Relaxed surfaces of Th3Bi2N2 (I4/mmm)

Miller indices refer to the conventional cell with roughly a = 4.1 Å, c = 20.7 Å. A slab's termination, or an adsorbate's site, needn't be the most stable one. Unless it was free, the lattice is the bulk crystal's, which may come from another functional.

A (105) slab (8 Bi, 8 N and 12 Th atoms, net moment 1 μB), relaxed in r2SCAN:
28
Lattice="4.0535 0 0 -2.0268 14.8942 0 0 0 26.0172" pbc="T T F"
N 2.027 12.043 7.796
Bi 0 6.503 8.369
Th 2.027 9.811 8.479
Th 0 12.834 8.484
Bi 0 1.2 8.73
Th 2.027 3.844 9.098
N 0 10.658 9.202
N 2.027 9.282 10.695
Th 2.027 7.055 11.472
Th 0 10.13 11.535
Th 2.027 0.967 11.56
Bi 0 3.889 11.628
Bi 2.027 13.202 11.559
N 0 7.906 12.256
N 2.027 6.439 13.761
Bi 2.027 10.456 14.389
Bi 0 1.143 14.458
Th 2.027 4.215 14.482
Th 0 7.291 14.545
Th 0 13.378 14.457
N 0 5.064 15.322
N 2.027 3.688 16.815
Th 0 10.502 16.919
Bi 2.027 13.145 17.288
Th 2.027 1.511 17.533
Th 0 4.534 17.539
Bi 2.027 7.842 17.648
N 0 2.302 18.221

A (001) slab (2 Bi, 2 N and 3 Th atoms, net moment 0.3 μB), relaxed in r2SCAN with the first 2 atoms held:
7
Lattice="4.0535 0 0 0 4.0535 0 0 0 24.1653" pbc="T T F"
Th 2.027 2.027 10.12
Bi 0 0 12.49
Th 0 0 7.812
N 2.027 0 8.889
N 0 2.027 8.889
Th 2.027 2.027 14.563
Bi 0 0 16.152

A (107) slab (10 Bi, 10 N and 15 Th atoms, net moment 1.4 μB), relaxed in r2SCAN with the first 14 atoms held:
35
Lattice="4.0535 0 0 -2.0268 17.9004 0 0 0 27.6568" pbc="T T F"
Th 2.027 10.886 11.516
Th 0 13.901 12.111
N 0 11.59 12.432
Bi 2.027 16.952 12.754
Th 2.027 1.837 13.049
Bi 0 4.622 13.345
N 2.027 9.984 13.667
Th 2.027 7.673 13.988
Th 0 10.688 14.583
N 0 8.378 14.903
Bi 2.027 13.74 15.225
Th 0 16.525 15.521
Bi 0 1.409 15.817
N 2.027 6.771 16.139
Bi 0 5.879 8.156
Bi 0 11.065 8.358
Th 2.027 8.411 8.624
N 2.027 16.382 8.738
Th 2.027 14.082 9.05
Th 0 17.054 9.555
N 0 14.799 9.927
Bi 0 2.116 10.304
Th 2.027 4.702 10.496
Bi 0 7.865 11.106
N 2.027 13.218 11.178
Th 2.027 4.454 16.449
Th 0 7.546 17.009
N 0 5.161 17.505
Th 0 13.322 17.697
Bi 2.027 10.529 17.796
Bi 2.027 15.903 18.359
N 2.027 3.328 18.563
Th 2.027 0.954 18.769
Th 0 3.857 19.444
N 0 1.637 19.628
